Relaxed structures from a DFT study of the reaction Bi (second layer) + Si (top layer) → Bi (top layer) + Si (second layer) (direct exchange between the top two layers; the two bonded atoms swap places directly, with no adatom or vacancy to help) on clean Si(001)-2×1, strained by −1.5% in its plane

They can include metastable forms and reference structures, such as a clean host or a free molecule. Learned potentials proposed many of the starting structures, and made any amorphous part.

A slab (BiH32Si111, net moment 1 μB), relaxed in r2SCAN+rVV10 with the first 64 atoms held:
144
Lattice="15.1441 0 0 0 15.1441 0 0 0 22.5" pbc="T T F"
H 1.893 0.771 6
H 5.679 0.771 6
H 9.465 0.771 6
H 13.251 0.771 6
H 1.893 3.015 6
H 5.679 3.015 6
H 9.465 3.015 6
H 13.251 3.015 6
H 1.893 4.557 6
H 5.679 4.557 6
H 9.465 4.557 6
H 13.251 4.557 6
H 1.893 6.801 6
H 5.679 6.801 6
H 9.465 6.801 6
H 13.251 6.801 6
H 1.893 8.343 6
H 5.679 8.343 6
H 9.465 8.343 6
H 13.251 8.343 6
H 1.893 10.587 6
H 5.679 10.587 6
H 9.465 10.587 6
H 13.251 10.587 6
H 1.893 12.129 6
H 5.679 12.129 6
H 9.465 12.129 6
H 13.251 12.129 6
H 1.893 14.373 6
H 5.679 14.373 6
H 9.465 14.373 6
H 13.251 14.373 6
Si 1.893 1.893 6.98
Si 5.679 1.893 6.98
Si 9.465 1.893 6.98
Si 13.251 1.893 6.98
Si 1.893 5.679 6.98
Si 5.679 5.679 6.98
Si 9.465 5.679 6.98
Si 13.251 5.679 6.98
Si 1.893 9.465 6.98
Si 5.679 9.465 6.98
Si 9.465 9.465 6.98
Si 13.251 9.465 6.98
Si 1.893 13.251 6.98
Si 5.679 13.251 6.98
Si 9.465 13.251 6.98
Si 13.251 13.251 6.98
Si 0 1.893 8.354
Si 3.786 1.893 8.354
Si 7.572 1.893 8.354
Si 11.358 1.893 8.354
Si 0 5.679 8.354
Si 3.786 5.679 8.354
Si 7.572 5.679 8.354
Si 11.358 5.679 8.354
Si 0 9.465 8.354
Si 3.786 9.465 8.354
Si 7.572 9.465 8.354
Si 11.358 9.465 8.354
Si 0 13.251 8.354
Si 3.786 13.251 8.354
Si 7.572 13.251 8.354
Si 11.358 13.251 8.354
Si 3.863 0.002 9.73
Si 7.565 0 9.729
Si 11.419 0 9.73
Si 15.135 -0.001 9.724
Si 3.796 3.78 9.72
Si 7.524 3.79 9.734
Si 11.381 3.786 9.724
Si 15.076 3.785 9.723
Si 3.824 7.579 9.714
Si 7.553 7.572 9.723
Si 11.401 7.57 9.737
Si 15.105 7.573 9.722
Si 3.811 11.357 9.729
Si 7.513 11.357 9.726
Si 11.383 11.358 9.72
Si 15.09 11.359 9.721
Si 1.932 -0.001 11.001
Si 9.494 0.016 11.021
Si 1.86 3.775 10.999
Si 9.456 3.782 11.018
Si 1.897 7.575 10.994
Si 9.47 7.572 11.033
Si 1.872 11.358 11.004
Si 9.447 11.366 10.995
Si 5.724 0.011 11.204
Si 5.646 3.751 11.18
Si 13.225 3.783 11.199
Si 5.69 7.613 11.161
Si 13.264 7.562 11.203
Si 5.659 11.361 11.202
Si 13.233 11.363 11.181
Si 13.29 15.141 11.187
Si 1.832 5.677 12.326
Si 1.896 9.461 12.345
Si 9.477 9.483 12.35
Si 1.907 13.251 12.349
Si 9.474 13.251 12.347
Si 1.914 1.888 12.355
Si 9.517 1.903 12.372
Si 9.549 5.67 12.356
Si 5.474 5.698 12.486
Si 13.268 1.882 12.605
Si 13.225 5.671 12.633
Si 5.686 9.467 12.632
Si 13.266 9.474 12.594
Si 13.265 13.247 12.606
Si 5.696 13.257 12.619
Si 5.726 1.892 12.655
Si 3.714 1.779 13.9
Si 11.296 1.812 13.881
Si 0.107 2 13.885
Si 7.744 1.974 13.926
Si 0.069 5.559 13.894
Si 11.255 5.722 13.937
Si 3.598 5.803 13.873
Si 3.687 9.347 13.892
Si 11.289 9.383 13.88
Si 0.099 9.577 13.888
Si 7.69 9.646 13.898
Si 0.109 13.139 13.888
Si 7.684 13.131 13.896
Si 3.704 13.367 13.893
Si 11.28 13.357 13.884
Bi 7.55 5.511 14.153
Si 1.002 -0.001 14.631
Si 2.781 3.77 14.625
Si 0.976 7.565 14.626
Si 2.811 11.361 14.629
Si 10.366 11.372 14.629
Si 8.628 15.105 14.598
Si 8.743 7.774 14.722
Si 10.649 3.732 15.009
Si 10.827 0.002 15.356
Si 0.572 3.779 15.389
Si 3.19 7.573 15.4
Si 10.94 7.595 15.395
Si 0.597 11.358 15.383
Si 8.156 11.39 15.425
Si 3.217 15.143 15.394
Si 8.362 3.458 15.728

A slab (BiH32Si111, net moment 1 μB), relaxed in r2SCAN+rVV10 with the first 64 atoms held:
144
Lattice="15.1441 0 0 0 15.1441 0 0 0 22.5" pbc="T T F"
H 1.893 0.771 6
H 5.679 0.771 6
H 9.465 0.771 6
H 13.251 0.771 6
H 1.893 3.015 6
H 5.679 3.015 6
H 9.465 3.015 6
H 13.251 3.015 6
H 1.893 4.557 6
H 5.679 4.557 6
H 9.465 4.557 6
H 13.251 4.557 6
H 1.893 6.801 6
H 5.679 6.801 6
H 9.465 6.801 6
H 13.251 6.801 6
H 1.893 8.343 6
H 5.679 8.343 6
H 9.465 8.343 6
H 13.251 8.343 6
H 1.893 10.587 6
H 5.679 10.587 6
H 9.465 10.587 6
H 13.251 10.587 6
H 1.893 12.129 6
H 5.679 12.129 6
H 9.465 12.129 6
H 13.251 12.129 6
H 1.893 14.373 6
H 5.679 14.373 6
H 9.465 14.373 6
H 13.251 14.373 6
Si 1.893 1.893 6.98
Si 5.679 1.893 6.98
Si 9.465 1.893 6.98
Si 13.251 1.893 6.98
Si 1.893 5.679 6.98
Si 5.679 5.679 6.98
Si 9.465 5.679 6.98
Si 13.251 5.679 6.98
Si 1.893 9.465 6.98
Si 5.679 9.465 6.98
Si 9.465 9.465 6.98
Si 13.251 9.465 6.98
Si 1.893 13.251 6.98
Si 5.679 13.251 6.98
Si 9.465 13.251 6.98
Si 13.251 13.251 6.98
Si 0 1.893 8.354
Si 3.786 1.893 8.354
Si 7.572 1.893 8.354
Si 11.358 1.893 8.354
Si 0 5.679 8.354
Si 3.786 5.679 8.354
Si 7.572 5.679 8.354
Si 11.358 5.679 8.354
Si 0 9.465 8.354
Si 3.786 9.465 8.354
Si 7.572 9.465 8.354
Si 11.358 9.465 8.354
Si 0 13.251 8.354
Si 3.786 13.251 8.354
Si 7.572 13.251 8.354
Si 11.358 13.251 8.354
Si 3.8 0 9.726
Si 7.504 0 9.724
Si 11.37 0 9.727
Si 15.078 0 9.725
Si 3.845 3.783 9.721
Si 7.559 3.786 9.728
Si 11.411 3.787 9.733
Si 15.125 3.785 9.723
Si 3.807 7.572 9.725
Si 7.518 7.572 9.725
Si 11.393 7.572 9.718
Si 15.084 7.572 9.726
Si 3.845 11.361 9.721
Si 7.56 11.358 9.729
Si 11.411 11.357 9.733
Si 15.125 11.359 9.723
Si 1.862 0 11.002
Si 9.429 0 11.001
Si 1.919 3.785 11
Si 9.486 3.798 11.029
Si 1.869 7.572 11.002
Si 9.458 7.572 10.986
Si 9.486 11.347 11.029
Si 1.919 11.359 11
Si 5.646 0 11.194
Si 13.219 0 11.192
Si 5.705 3.775 11.182
Si 13.279 3.783 11.19
Si 5.657 7.572 11.189
Si 13.231 7.572 11.197
Si 5.705 11.369 11.182
Si 13.279 11.361 11.19
Si 1.891 1.894 12.347
Si 1.896 5.678 12.345
Si 1.897 9.466 12.346
Si 1.891 13.25 12.347
Si 9.46 1.889 12.357
Si 9.503 5.712 12.354
Si 9.503 9.433 12.354
Si 9.46 13.256 12.358
Si 5.679 1.89 12.617
Si 13.251 1.891 12.612
Si 5.663 5.667 12.592
Si 13.255 5.67 12.608
Si 5.663 9.476 12.593
Si 13.255 9.473 12.609
Si 5.679 13.254 12.616
Si 13.251 13.253 12.611
Si 7.671 5.685 13.825
Si 7.671 9.458 13.825
Si 7.661 1.746 13.908
Si 0.096 1.779 13.891
Si 3.687 2.007 13.89
Si 11.263 1.993 13.893
Si 3.69 5.561 13.89
Si 11.268 5.6 13.883
Si 0.099 5.788 13.884
Si 0.099 9.353 13.885
Si 11.268 9.545 13.883
Si 3.69 9.585 13.891
Si 3.688 13.14 13.89
Si 11.264 13.153 13.894
Si 0.096 13.361 13.891
Si 7.661 13.397 13.908
Si 2.794 0.001 14.628
Si 10.363 0.001 14.647
Si 8.602 3.722 14.608
Si 0.989 3.785 14.63
Si 2.805 7.573 14.626
Si 0.99 11.356 14.63
Si 8.601 11.421 14.607
Si 10.832 7.572 15.039
Si 8.147 0 15.426
Si 3.205 3.784 15.393
Si 10.801 3.792 15.358
Si 0.589 7.57 15.38
Si 3.206 11.362 15.393
Si 10.8 11.352 15.357
Si 0.581 15.142 15.388
Bi 8.167 7.572 15.682

A slab (BiH32Si111, net moment 1 μB), relaxed in r2SCAN+rVV10 with the first 64 atoms held:
144
Lattice="15.1441 0 0 0 15.1441 0 0 0 22.5" pbc="T T F"
H 1.893 0.771 6
H 5.679 0.771 6
H 9.465 0.771 6
H 13.251 0.771 6
H 1.893 3.015 6
H 5.679 3.015 6
H 9.465 3.015 6
H 13.251 3.015 6
H 1.893 4.557 6
H 5.679 4.557 6
H 9.465 4.557 6
H 13.251 4.557 6
H 1.893 6.801 6
H 5.679 6.801 6
H 9.465 6.801 6
H 13.251 6.801 6
H 1.893 8.343 6
H 5.679 8.343 6
H 9.465 8.343 6
H 13.251 8.343 6
H 1.893 10.587 6
H 5.679 10.587 6
H 9.465 10.587 6
H 13.251 10.587 6
H 1.893 12.129 6
H 5.679 12.129 6
H 9.465 12.129 6
H 13.251 12.129 6
H 1.893 14.373 6
H 5.679 14.373 6
H 9.465 14.373 6
H 13.251 14.373 6
Si 1.893 1.893 6.98
Si 5.679 1.893 6.98
Si 9.465 1.893 6.98
Si 13.251 1.893 6.98
Si 1.893 5.679 6.98
Si 5.679 5.679 6.98
Si 9.465 5.679 6.98
Si 13.251 5.679 6.98
Si 1.893 9.465 6.98
Si 5.679 9.465 6.98
Si 9.465 9.465 6.98
Si 13.251 9.465 6.98
Si 1.893 13.251 6.98
Si 5.679 13.251 6.98
Si 9.465 13.251 6.98
Si 13.251 13.251 6.98
Si 0 1.893 8.354
Si 3.786 1.893 8.354
Si 7.572 1.893 8.354
Si 11.358 1.893 8.354
Si 0 5.679 8.354
Si 3.786 5.679 8.354
Si 7.572 5.679 8.354
Si 11.358 5.679 8.354
Si 0 9.465 8.354
Si 3.786 9.465 8.354
Si 7.572 9.465 8.354
Si 11.358 9.465 8.354
Si 0 13.251 8.354
Si 3.786 13.251 8.354
Si 7.572 13.251 8.354
Si 11.358 13.251 8.354
Si 3.805 -0.001 9.723
Si 7.518 0.001 9.731
Si 11.371 0 9.728
Si 3.852 3.786 9.727
Si 7.547 3.786 9.724
Si 11.415 3.786 9.724
Si 15.127 3.786 9.725
Si 3.805 7.573 9.723
Si 7.517 7.571 9.731
Si 11.37 7.572 9.728
Si 15.084 7.574 9.722
Si 3.847 11.358 9.723
Si 7.556 11.358 9.725
Si 11.423 11.358 9.723
Si 15.125 11.358 9.727
Si 15.085 15.142 9.722
Si 1.868 -0.001 10.999
Si 9.444 0.013 11.024
Si 1.921 3.786 11.001
Si 9.485 3.786 10.998
Si 1.867 7.573 11
Si 9.443 7.558 11.025
Si 1.92 11.359 11.002
Si 9.497 11.358 10.998
Si 5.65 -0.001 11.19
Si 5.706 3.785 11.203
Si 13.274 3.786 11.187
Si 5.65 7.573 11.19
Si 13.224 7.582 11.183
Si 5.704 11.359 11.187
Si 13.278 11.358 11.197
Si 13.225 15.134 11.183
Si 1.894 1.892 12.344
Si 1.893 5.681 12.345
Si 1.891 9.465 12.346
Si 9.466 9.468 12.349
Si 1.891 13.252 12.347
Si 9.43 1.917 12.362
Si 9.429 5.654 12.363
Si 9.465 13.247 12.35
Si 5.683 1.882 12.617
Si 13.269 1.885 12.592
Si 5.681 5.689 12.615
Si 13.268 5.688 12.592
Si 5.673 9.469 12.606
Si 13.246 9.465 12.618
Si 5.674 13.247 12.607
Si 13.246 13.251 12.617
Si 0.1 1.775 13.889
Si 7.672 1.782 13.882
Si 11.272 1.922 13.851
Si 3.69 2.001 13.884
Si 3.69 5.571 13.885
Si 11.272 5.651 13.851
Si 0.099 5.796 13.89
Si 7.669 5.785 13.88
Si 0.095 9.353 13.888
Si 7.662 9.378 13.88
Si 3.687 9.579 13.889
Si 11.258 9.593 13.902
Si 3.688 13.139 13.89
Si 11.258 13.125 13.902
Si 7.663 13.339 13.882
Si 0.094 13.364 13.89
Si 2.794 0 14.63
Si 0.985 3.786 14.626
Si 2.795 7.573 14.629
Si 10.313 7.615 14.632
Si 0.987 11.358 14.629
Si 8.566 11.358 14.63
Si 10.311 15.102 14.631
Si 10.658 3.786 15.104
Si 3.202 3.786 15.378
Si 0.58 7.575 15.391
Si 8.103 7.589 15.351
Si 3.201 11.359 15.388
Si 10.78 11.359 15.413
Si 0.578 15.141 15.392
Si 8.103 15.126 15.36
Bi 7.983 3.785 15.644

A slab (BiH32Si111, net moment 1 μB), relaxed in r2SCAN+rVV10 with the first 64 atoms held:
144
Lattice="15.1441 0 0 0 15.1441 0 0 0 22.5" pbc="T T F"
H 1.893 0.771 6
H 5.679 0.771 6
H 9.465 0.771 6
H 13.251 0.771 6
H 1.893 3.015 6
H 5.679 3.015 6
H 9.465 3.015 6
H 13.251 3.015 6
H 1.893 4.557 6
H 5.679 4.557 6
H 9.465 4.557 6
H 13.251 4.557 6
H 1.893 6.801 6
H 5.679 6.801 6
H 9.465 6.801 6
H 13.251 6.801 6
H 1.893 8.343 6
H 5.679 8.343 6
H 9.465 8.343 6
H 13.251 8.343 6
H 1.893 10.587 6
H 5.679 10.587 6
H 9.465 10.587 6
H 13.251 10.587 6
H 1.893 12.129 6
H 5.679 12.129 6
H 9.465 12.129 6
H 13.251 12.129 6
H 1.893 14.373 6
H 5.679 14.373 6
H 9.465 14.373 6
H 13.251 14.373 6
Si 1.893 1.893 6.98
Si 5.679 1.893 6.98
Si 9.465 1.893 6.98
Si 13.251 1.893 6.98
Si 1.893 5.679 6.98
Si 5.679 5.679 6.98
Si 9.465 5.679 6.98
Si 13.251 5.679 6.98
Si 1.893 9.465 6.98
Si 5.679 9.465 6.98
Si 9.465 9.465 6.98
Si 13.251 9.465 6.98
Si 1.893 13.251 6.98
Si 5.679 13.251 6.98
Si 9.465 13.251 6.98
Si 13.251 13.251 6.98
Si 0 1.893 8.354
Si 3.786 1.893 8.354
Si 7.572 1.893 8.354
Si 11.358 1.893 8.354
Si 0 5.679 8.354
Si 3.786 5.679 8.354
Si 7.572 5.679 8.354
Si 11.358 5.679 8.354
Si 0 9.465 8.354
Si 3.786 9.465 8.354
Si 7.572 9.465 8.354
Si 11.358 9.465 8.354
Si 0 13.251 8.354
Si 3.786 13.251 8.354
Si 7.572 13.251 8.354
Si 11.358 13.251 8.354
Si 3.812 0.001 9.73
Si 7.513 0.001 9.727
Si 11.383 -0.001 9.719
Si 15.091 -0.001 9.72
Si 3.824 3.779 9.715
Si 7.551 3.787 9.723
Si 11.401 3.788 9.736
Si 15.105 3.785 9.722
Si 3.795 7.579 9.72
Si 7.523 7.569 9.734
Si 11.379 7.572 9.725
Si 15.076 7.573 9.723
Si 3.863 11.357 9.731
Si 7.564 11.359 9.73
Si 11.419 11.358 9.73
Si 15.137 11.36 9.724
Si 1.872 0.001 11.003
Si 1.897 3.783 10.995
Si 9.469 3.786 11.031
Si 1.859 7.583 11
Si 9.454 7.576 11.019
Si 9.495 11.345 11.02
Si 1.933 11.36 11.002
Si 9.448 15.135 10.994
Si 5.689 3.743 11.164
Si 13.264 3.797 11.201
Si 5.645 7.608 11.181
Si 13.224 7.574 11.198
Si 5.724 11.348 11.207
Si 13.29 11.36 11.184
Si 5.659 15.14 11.204
Si 13.233 15.139 11.179
Si 1.893 1.896 12.346
Si 9.479 1.875 12.347
Si 1.83 5.681 12.326
Si 1.906 13.253 12.349
Si 9.477 13.252 12.349
Si 9.543 5.686 12.357
Si 1.913 9.47 12.355
Si 9.516 9.457 12.371
Si 5.471 5.66 12.486
Si 5.686 1.889 12.637
Si 13.265 1.884 12.592
Si 13.224 5.687 12.631
Si 13.268 9.475 12.603
Si 5.696 13.246 12.624
Si 13.265 13.254 12.601
Si 5.724 9.466 12.658
Si 7.695 1.707 13.899
Si 0.096 1.778 13.888
Si 3.682 2.011 13.894
Si 11.29 1.979 13.878
Si 3.595 5.557 13.874
Si 11.253 5.635 13.935
Si 0.067 5.796 13.893
Si 0.106 9.355 13.885
Si 7.743 9.385 13.926
Si 11.297 9.549 13.879
Si 3.711 9.583 13.904
Si 3.702 13.14 13.897
Si 11.284 13.145 13.884
Si 0.105 13.361 13.885
Si 7.688 13.371 13.899
Bi 7.545 5.84 14.157
Si 0.97 3.789 14.629
Si 2.777 7.59 14.626
Si 0.994 11.357 14.631
Si 8.634 11.396 14.595
Si 2.793 15.143 14.626
Si 10.384 15.131 14.638
Si 8.75 3.581 14.72
Si 10.645 7.627 15.002
Si 3.185 3.786 15.4
Si 10.945 3.764 15.399
Si 0.568 7.576 15.39
Si 3.208 11.363 15.395
Si 10.832 11.356 15.358
Si 0.58 15.141 15.388
Si 8.171 15.11 15.429
Si 8.36 7.897 15.724
